Relaxed surfaces of Ni2AsSb (P-6m2)

Miller indices refer to the conventional cell with roughly a = 3.8 Å, c = 5.0 Å. A slab's termination, or an adsorbate's site, needn't be the most stable one. Unless it was free, the lattice is the bulk crystal's, which may come from another functional.

A (10-11) slab (12 As, 24 Ni and 12 Sb atoms), relaxed in r2SCAN+rVV10 with the first 22 atoms held:
48
Lattice="3.7588 0 0 0 12.0327 0 0 0 30.7056" pbc="T T F"
As 0 1.907 11.444
As 1.879 7.923 11.444
Ni 1.879 5.733 12.615
Ni 0 11.749 12.615
Sb 1.879 3.447 13.725
Sb 0 9.463 13.725
Ni 0 1.749 13.923
Ni 1.879 7.765 13.923
As 1.879 0.145 14.181
As 0 6.162 14.181
Ni 0 3.971 15.353
Ni 1.879 9.988 15.353
Sb 0 1.686 16.463
Sb 1.879 7.702 16.463
Ni 0 6.004 16.66
Ni 1.879 12.02 16.66
As 1.879 4.4 16.919
As 0 10.417 16.919
Ni 1.879 2.21 18.09
Ni 0 8.226 18.09
Sb 0 5.941 19.2
Sb 1.879 11.957 19.2
Sb 0 0.845 8.098
Sb 1.879 7.038 8.051
As 1.879 3.88 8.232
Ni 0 5.367 8.545
Ni 1.879 11.156 8.593
As 0 9.741 8.798
Ni 0 3.092 9.411
Ni 0 7.573 9.811
Ni 1.879 1.413 9.88
Sb 0 5.285 10.976
Sb 1.879 11.226 11.013
Ni 1.879 3.529 11.181
Ni 0 9.539 11.221
Ni 1.879 4.213 19.457
Ni 0 10.23 19.528
As 0 2.636 19.654
As 1.879 8.677 19.708
Ni 0 0.426 20.816
Ni 1.879 6.413 20.808
Ni 1.879 10.827 21.405
Ni 0 2.535 21.944
Ni 1.879 8.476 21.997
Sb 1.879 4.201 22.098
As 1.879 1.003 22.32
As 0 7.075 22.333
Sb 0 10.055 22.9

A (10-11) slab (6 As, 12 Ni and 6 Sb atoms), relaxed in r2SCAN+rVV10 with the first 10 atoms held:
24
Lattice="3.7588 0 0 1.8794 6.0164 0 0 0 29.5343" pbc="T T F"
As 3.759 1.907 11.444
Ni 1.879 5.733 12.615
Sb 1.879 3.447 13.725
Ni 3.759 1.749 13.923
As 1.879 0.145 14.181
Ni 3.759 3.971 15.353
Sb 3.759 1.686 16.463
Ni 3.759 6.004 16.66
As 1.879 4.4 16.919
Ni 1.879 2.21 18.09
Ni 3.759 3.042 7.625
Sb 3.758 0.688 7.974
Ni 3.758 5.203 8.603
As 1.88 3.639 8.735
Ni 1.879 1.442 9.825
Sb 3.759 5.237 11.05
Ni 1.88 3.492 11.181
Sb 3.76 5.931 19.258
Ni 1.88 4.22 19.513
As 3.759 2.644 19.576
Ni 3.76 0.493 20.841
Ni 3.759 2.681 21.841
Sb 1.879 4.317 22.184
As 1.879 1.23 22.268

A (11-22) slab (7 As, 14 Ni and 7 Sb atoms), relaxed in r2SCAN+rVV10 with the first 10 atoms held:
28
Lattice="6.3031 0 0 0 6.5105 0 0 0 24.773" pbc="T T F"
As 1.82 4.34 10.878
Sb 4.971 5.425 10.878
Ni 2.79 0 11.598
Ni 6.032 3.255 11.666
As 0.699 1.085 12.387
Sb 3.851 2.17 12.387
Ni 1.669 3.255 13.107
Ni 4.912 0 13.175
As 5.881 4.34 13.895
Sb 2.73 5.425 13.895
Sb 0.781 5.348 7.721
As 4.127 4.186 7.846
Ni 5.016 6.425 8.6
Ni 1.884 3.291 8.74
Sb 5.998 2.208 9.031
As 2.938 1.246 9.207
Ni 2.838 5.526 9.178
Ni 3.937 3.269 10.131
Ni 0.801 0.082 10.192
Ni 0.597 0.082 14.581
Ni 3.764 3.269 14.642
As 4.763 1.246 15.566
Ni 4.864 5.526 15.595
Sb 1.703 2.208 15.742
Ni 5.817 3.291 16.033
Ni 2.685 6.425 16.173
As 3.574 4.186 16.927
Sb 0.617 5.348 17.052

A (20-21) slab (7 As, 14 Ni and 7 Sb atoms), relaxed in r2SCAN+rVV10 with the first 9 atoms held:
28
Lattice="3.7588 0 0 1.8794 10.63 0 0 0 24.9795" pbc="T T F"
Ni 1.879 4.97 10.979
As 3.759 3.487 11.642
Ni 1.879 7.486 11.788
Sb 1.879 0.747 11.9
Ni 1.879 9.786 12.528
As 3.759 8.304 13.191
Ni 3.759 1.673 13.338
Sb 1.879 5.563 13.449
Ni 3.759 3.973 14.078
Sb 1.879 7.716 7.192
Ni 3.759 6.144 7.939
As 1.879 4.635 7.976
Sb 3.759 1.646 8.636
Ni 3.759 8.521 8.773
Ni 3.759 4.128 9.339
Ni 1.879 0.167 9.514
As 1.879 9.33 9.992
Ni 1.879 2.615 10.25
Sb 3.759 6.575 10.352
As 1.879 2.544 14.659
Ni 3.759 6.514 14.903
Sb 1.879 10.406 15.079
Ni 3.759 8.844 15.483
As 1.879 7.515 16.155
Ni 1.879 0.73 16.35
Sb 3.759 4.636 16.669
Ni 1.879 3.015 16.904
As 3.759 1.623 17.569

A (10-10) slab (5 As, 10 Ni and 5 Sb atoms), relaxed in r2SCAN+rVV10 with the first 10 atoms held:
20
Lattice="3.7588 0 0 0 5.0596 0 0 0 29.4711" pbc="T T F"
Ni 0 1.208 11.48
Ni 0 3.851 11.48
As 1.879 0 12.565
Sb 0 2.53 13.65
Ni 1.879 1.208 14.736
Ni 1.879 3.851 14.736
As 0 0 15.821
Sb 1.879 2.53 16.906
Ni 0 1.208 17.991
Ni 0 3.851 17.991
Sb 0 2.53 7.126
Ni 1.879 1.243 8.332
Ni 1.879 3.817 8.332
As 0 0 9.161
Sb 1.879 2.53 10.451
As 1.879 0 19.013
Sb 0 2.53 20.252
Ni 1.879 1.173 21.122
Ni 1.879 3.887 21.122
As 0 0 22.107
